Relaxed structures: P-3m1 Pr2O3(01-11) on P63/mmc MoSe2(0001)

3 cells of Pr2O3(01-11) on 8 of MoSe2(0001), with [10-1-1] along [5-4-10]; the film is strained by −1.5% and −4.1% in the plane and +3.8% along its normal. The learned potential PET-MAD placed the film on the substrate, for up to three pairs of terminations. DFT then relaxed up to 6 Å on each side of the interface, with the rest of the substrate held and the rest of the film rigid, and the same atoms of each slab alone.

The interface (32 Mo, 63 O, 42 Pr and 64 Se atoms), relaxed in r2SCAN+rVV10:
201
Lattice="-1.655 8.5995 0 -8.2749 -2.8665 0 0 0 60.48" pbc="T T F"
Se -6.615 -1.911 7.293
Se -8.27 0.955 7.293
Se -4.96 0.955 7.293
Se -1.65 0.955 7.293
Se -6.615 3.822 7.293
Se -3.305 3.822 7.293
Se -4.96 6.688 7.293
Se -1.65 6.688 7.293
Mo -8.272 -0.956 8.947
Mo -4.962 -0.956 8.947
Mo -6.617 1.91 8.947
Mo -3.307 1.91 8.947
Mo -8.272 4.777 8.947
Mo -4.962 4.777 8.947
Mo -1.652 4.777 8.947
Mo -3.307 7.643 8.947
Se -6.617 -1.912 10.596
Se -8.273 0.954 10.596
Se -4.963 0.954 10.596
Se -1.653 0.954 10.596
Se -6.617 3.821 10.596
Se -3.308 3.821 10.596
Se -4.963 6.687 10.596
Se -1.653 6.687 10.596
Se -8.275 -0.956 13.881
Se -4.965 -0.956 13.881
Se -6.62 1.911 13.881
Se -3.31 1.911 13.881
Se -8.275 4.777 13.881
Se -4.965 4.777 13.881
Se -1.655 4.778 13.881
Se -3.31 7.644 13.881
Mo -6.62 -1.911 15.54
Mo -8.275 0.956 15.54
Mo -4.965 0.956 15.54
Mo -1.655 0.956 15.54
Mo -6.62 3.822 15.54
Mo -3.31 3.822 15.54
Mo -4.965 6.689 15.54
Mo -1.655 6.689 15.54
Se -8.275 -0.956 17.2
Se -4.965 -0.956 17.2
Se -6.62 1.911 17.2
Se -3.31 1.911 17.2
Se -8.275 4.777 17.2
Se -4.965 4.777 17.2
Se -1.655 4.778 17.2
Se -3.31 7.644 17.2
Se -6.62 -1.911 20.444
Se -8.275 0.956 20.444
Se -4.965 0.956 20.444
Se -1.655 0.956 20.444
Se -6.62 3.822 20.444
Se -3.31 3.822 20.444
Se -4.965 6.689 20.444
Se -1.655 6.689 20.444
Mo -8.275 -0.956 22.103
Mo -4.965 -0.956 22.103
Mo -6.62 1.911 22.103
Mo -3.31 1.911 22.103
Mo -8.275 4.777 22.103
Mo -4.965 4.777 22.103
Mo -1.655 4.778 22.103
Mo -3.31 7.644 22.103
Se -6.62 -1.911 23.762
Se -8.275 0.956 23.762
Se -4.965 0.956 23.762
Se -1.655 0.956 23.762
Se -6.62 3.822 23.762
Se -3.31 3.822 23.762
Se -4.965 6.689 23.762
Se -1.655 6.689 23.762
Se -8.273 -0.96 27.006
Se -4.956 -0.953 26.993
Se -6.615 1.896 26.997
Se -3.304 1.91 27.01
Se -8.268 4.766 26.981
Se -4.951 4.774 26.994
Se -1.651 4.769 27.009
Se -3.299 7.649 26.998
Mo -6.606 -1.923 28.641
Mo -6.611 3.811 28.64
Mo -4.956 6.692 28.644
Mo -8.267 0.952 28.663
Mo -4.963 0.954 28.661
Mo -1.651 0.951 28.669
Mo -3.309 3.82 28.666
Mo -1.649 6.686 28.651
Se -8.254 -0.968 30.31
Se -4.956 -0.967 30.315
Se -6.618 1.906 30.322
Se -3.309 1.906 30.313
Se -8.257 4.764 30.271
Se -4.972 4.792 30.303
Se -1.647 4.779 30.331
Se -3.304 7.639 30.322
O -5.16 3.106 32.93
O -1.851 1.197 32.956
O -8.483 5.033 33.023
Pr -7.912 -1.621 33.69
Pr -2.931 3.152 33.651
Pr -6.236 5.057 33.675
O -5.327 -0.987 34.033
O -8.631 0.917 34.025
O -3.678 5.697 34.012
Pr -6.135 1.424 34.145
Pr -2.83 -0.485 34.157
Pr -9.454 3.332 34.207
O -3.93 1.433 34.889
O -7.225 3.326 34.902
O -2.298 8.113 34.921
O -2.664 3.624 35.935
O -5.974 5.524 35.947
O -7.636 -1.165 35.965
Pr -5.414 -1.142 36.682
Pr -8.722 0.766 36.682
Pr -3.763 5.549 36.681
O -2.895 -0.581 36.84
O -6.191 1.324 36.835
O -1.225 6.106 36.818
Pr -3.674 1.871 37.147
Pr -0.367 -0.04 37.172
Pr -6.979 3.777 37.159
O -1.468 1.875 37.919
O -4.77 3.784 37.917
O -8.082 5.687 37.92
O -5.115 -0.623 38.998
O -8.425 1.288 38.998
O -3.46 6.065 38.998
Pr -2.93 -0.616 39.755
Pr -6.24 1.295 39.755
Pr -1.275 6.073 39.755
O -0.385 -0.088 39.972
O -3.695 1.823 39.972
O -7.005 3.734 39.972
Pr -1.151 2.354 40.177
Pr -4.461 4.265 40.177
Pr -7.771 6.176 40.177
O -7.242 -0.507 40.94
O -2.277 4.27 40.94
O -5.587 6.181 40.94
O -2.675 -0.22 42.045
O -5.985 1.691 42.045
O -9.295 3.602 42.045
Pr -3.8 1.699 42.802
Pr -7.11 3.61 42.802
Pr -2.145 8.387 42.802
O -1.255 2.227 43.018
O -4.565 4.138 43.018
O -7.875 6.049 43.018
Pr -6.986 -0.109 43.224
Pr -2.021 4.669 43.224
Pr -5.331 6.58 43.224
O -4.802 -0.104 43.986
O -8.112 1.807 43.986
O -3.147 6.585 43.986
O -0.236 0.184 45.092
O -3.546 2.095 45.092
O -6.856 4.006 45.092
Pr -1.36 2.102 45.849
Pr -4.67 4.013 45.849
Pr -7.98 5.924 45.849
O -7.091 -0.236 46.065
O -2.126 4.542 46.065
O -5.436 6.453 46.065
Pr -4.547 0.294 46.271
Pr -7.857 2.205 46.271
Pr -2.892 6.983 46.271
O -2.362 0.3 47.033
O -5.672 2.211 47.033
O -8.982 4.122 47.033
O -1.065 2.554 48.152
O -4.375 4.465 48.152
O -7.685 6.376 48.152
Pr -7.114 -0.285 48.901
Pr -2.15 4.493 48.901
Pr -5.459 6.404 48.901
O -4.598 0.246 49.243
O -7.908 2.157 49.243
O -2.944 6.935 49.243
Pr -2.079 0.791 49.391
Pr -5.389 2.702 49.391
Pr -8.699 4.613 49.391
O -8.125 -2.037 50.131
O -3.16 2.741 50.131
O -6.47 4.652 50.131
O -6.875 0.13 51.182
O -1.91 4.908 51.182
O -5.22 6.819 51.182
Pr -4.661 0.136 51.929
Pr -7.971 2.047 51.929
Pr -3.006 6.825 51.929
O -2.165 0.64 52.09
O -5.475 2.55 52.09
O -8.785 4.462 52.09
Pr -7.872 -1.601 52.452
Pr -2.907 3.176 52.452
Pr -6.217 5.087 52.452
O -5.627 -1.534 53.126
O -0.662 3.243 53.126
O -3.972 5.154 53.126

The strained slab of P-3m1 Pr2O3(01-11) alone (63 O and 42 Pr atoms), relaxed in r2SCAN+rVV10:
105
Lattice="-1.655 8.5995 0 -8.2749 -2.8665 0 0 0 33.6" pbc="T T F"
O -1.871 1.163 6.736
O -5.181 3.074 6.736
O -8.491 4.985 6.737
Pr -7.922 -1.673 7.45
Pr -2.957 3.105 7.45
Pr -6.267 5.016 7.45
O -5.335 -1.015 7.784
O -8.645 0.896 7.785
O -3.68 5.674 7.785
Pr -2.838 -0.512 7.96
Pr -6.148 1.399 7.96
Pr -9.458 3.31 7.962
O -3.943 1.396 8.699
O -7.253 3.306 8.699
O -2.289 8.085 8.699
O -7.641 -1.188 9.729
O -2.676 3.59 9.729
O -5.986 5.501 9.729
Pr -5.424 -1.169 10.468
Pr -8.734 0.741 10.467
Pr -3.77 5.519 10.467
O -2.896 -0.611 10.626
O -6.205 1.3 10.625
O -1.241 6.078 10.623
Pr -0.372 -0.067 10.95
Pr -3.682 1.844 10.95
Pr -6.992 3.755 10.95
O -1.472 1.847 11.706
O -4.782 3.758 11.706
O -8.092 5.669 11.706
O -5.129 -0.657 12.789
O -8.438 1.254 12.789
O -3.474 6.031 12.789
Pr -2.943 -0.65 13.546
Pr -6.253 1.261 13.546
Pr -1.288 6.039 13.546
O -0.399 -0.122 13.762
O -3.708 1.789 13.762
O -7.018 3.7 13.762
Pr -1.165 2.32 13.968
Pr -4.475 4.231 13.968
Pr -7.785 6.142 13.968
O -7.255 -0.541 14.73
O -2.29 4.236 14.73
O -5.6 6.147 14.73
O -2.689 -0.254 15.835
O -5.999 1.657 15.835
O -9.309 3.568 15.835
Pr -3.814 1.665 16.593
Pr -7.124 3.576 16.593
Pr -2.159 8.353 16.593
O -1.269 2.193 16.809
O -4.579 4.104 16.809
O -7.889 6.015 16.809
Pr -7 -0.143 17.015
Pr -2.035 4.635 17.015
Pr -5.345 6.546 17.015
O -4.816 -0.138 17.777
O -8.126 1.773 17.777
O -3.161 6.551 17.777
O -0.249 0.15 18.882
O -3.559 2.061 18.882
O -6.869 3.972 18.882
Pr -1.374 2.068 19.64
Pr -4.684 3.979 19.64
Pr -7.994 5.89 19.64
O -7.104 -0.27 19.856
O -2.139 4.508 19.856
O -5.449 6.418 19.856
Pr -4.56 0.261 20.061
Pr -7.87 2.171 20.061
Pr -2.905 6.949 20.061
O -2.376 0.266 20.824
O -5.686 2.177 20.824
O -8.996 4.088 20.824
O -1.079 2.52 21.942
O -4.389 4.431 21.942
O -7.699 6.342 21.942
Pr -7.128 -0.319 22.691
Pr -2.163 4.459 22.691
Pr -5.473 6.37 22.691
O -4.612 0.212 23.033
O -7.922 2.123 23.033
O -2.957 6.901 23.033
Pr -2.093 0.757 23.182
Pr -5.403 2.668 23.182
Pr -8.713 4.579 23.182
O -8.139 -2.071 23.921
O -3.174 2.707 23.921
O -6.484 4.618 23.921
O -6.889 0.096 24.973
O -1.924 4.874 24.973
O -5.234 6.785 24.973
Pr -4.675 0.102 25.719
Pr -7.985 2.013 25.719
Pr -3.02 6.791 25.719
O -2.179 0.605 25.881
O -5.489 2.517 25.881
O -8.799 4.428 25.881
Pr -7.885 -1.635 26.242
Pr -2.92 3.142 26.242
Pr -6.23 5.053 26.242
O -5.641 -1.569 26.917
O -0.676 3.209 26.917
O -3.986 5.12 26.917
